Relaxed crystal structures

Lu2AgHg (Fm-3m), relaxed in r2SCAN+rVV10:
{"group": "Fm-3m", "cell": {"a": 7.113}, "sites": [["Lu", "8c", 0.25, 0.25, 0.25], ["Ag", "4a", 0, 0, 0], ["Hg", "4b", 0.5, 0.5, 0.5]]}

MgAg5Hg2 (Pbam), relaxed in r2SCAN+rVV10:
{"group": "Pbam", "cell": {"a": 5.915, "b": 11.84, "c": 4.114}, "sites": [["Mg", "2a", 0, 0, 0], ["Ag", "2c", 0, 0.5, 0], ["Ag", "4g", 0.0012, 0.2496, 0], ["Ag", "4h", 0.249, 0.6253, 0.5], ["Hg", "4h", 0.249, 0.8751, 0.5]]}

Sc2AgHg (Fm-3m), relaxed in r2SCAN+rVV10:
{"group": "Fm-3m", "cell": {"a": 6.881}, "sites": [["Sc", "8c", 0.25, 0.25, 0.25], ["Ag", "4a", 0, 0, 0], ["Hg", "4b", 0.5, 0.5, 0.5]]}

Y4AgHg3 (I4/mmm), relaxed in r2SCAN+rVV10:
{"group": "I4/mmm", "cell": {"a": 5.177, "c": 14.713}, "sites": [["Y", "8g", 0, 0.5, 0.1232], ["Ag", "2a", 0, 0, 0], ["Hg", "2b", 0, 0, 0.5], ["Hg", "4e", 0, 0, 0.249]]}

Lu4AgHg3 (I4/mmm), relaxed in r2SCAN+rVV10:
{"group": "I4/mmm", "cell": {"a": 5.052, "c": 14.339}, "sites": [["Lu", "8g", 0, 0.5, 0.1233], ["Ag", "2a", 0, 0, 0], ["Hg", "2b", 0, 0, 0.5], ["Hg", "4e", 0, 0, 0.2484]]}

Pm2AgHg (Fm-3m), relaxed in r2SCAN+rVV10:
{"group": "Fm-3m", "cell": {"a": 7.451}, "sites": [["Pm", "8c", 0.25, 0.25, 0.25], ["Ag", "4a", 0, 0, 0], ["Hg", "4b", 0.5, 0.5, 0.5]]}

NdAgHg (P-6m2), relaxed in r2SCAN+rVV10:
{"group": "P-6m2", "cell": {"a": 4.868, "c": 3.444}, "sites": [["Nd", "1a", 0, 0, 0], ["Ag", "1d", "1/3", "2/3", 0.5], ["Hg", "1f", "2/3", "1/3", 0.5]]}

Ba2Ag5Hg (Cmcm), relaxed in r2SCAN+rVV10:
{"group": "Cmcm", "cell": {"a": 4.749, "b": 17.567, "c": 9.988}, "sites": [["Ba", "4a", 0, 0, 0], ["Ba", "4c", 0, 0.2053, 0.25], ["Ag", "4c", 0, 0.3971, 0.25], ["Ag", "8f", 0, 0.1802, 0.6131], ["Ag", "8f", 0, 0.342, 0.5191], ["Hg", "4c", 0, 0.5586, 0.25]]}

AgHgO2 (P21/c), relaxed in r2SCAN+rVV10:
{"group": "P2_1/c", "cell": {"a": 3.608, "b": 5.586, "c": 5.838, "beta": 92.56}, "sites": [["Ag", "2a", 0, 0, 0], ["Hg", "2d", 0.5, 0, 0.5], ["O", "4e", 0.1538, 0.2042, 0.2958]]}

AgHgAsO4 (Fdd2), relaxed in r2SCAN+rVV10:
{"group": "Fdd2", "cell": {"a": 6.229, "b": 12.49, "c": 9.861}, "sites": [["Ag", "8a", 0, 0, 0], ["Hg", "8a", 0, 0, 0.3299], ["As", "8a", 0, 0, 0.6634], ["O", "16b", 0.0847, 0.1785, 0.0148], ["O", "16b", 0.1113, 0.3294, 0.803]]}

Y4AgHg3 (I4/mmm), relaxed in PBEsol:
{"group": "I4/mmm", "cell": {"a": 5.157, "c": 14.575}, "sites": [["Y", "8g", 0, 0.5, 0.1234], ["Ag", "2a", 0, 0, 0], ["Hg", "2b", 0, 0, 0.5], ["Hg", "4e", 0, 0, 0.2496]]}

Lu2AgHg (Fm-3m), relaxed in PBEsol:
{"group": "Fm-3m", "cell": {"a": 7.094}, "sites": [["Lu", "8c", 0.25, 0.25, 0.25], ["Ag", "4a", 0, 0, 0], ["Hg", "4b", 0.5, 0.5, 0.5]]}
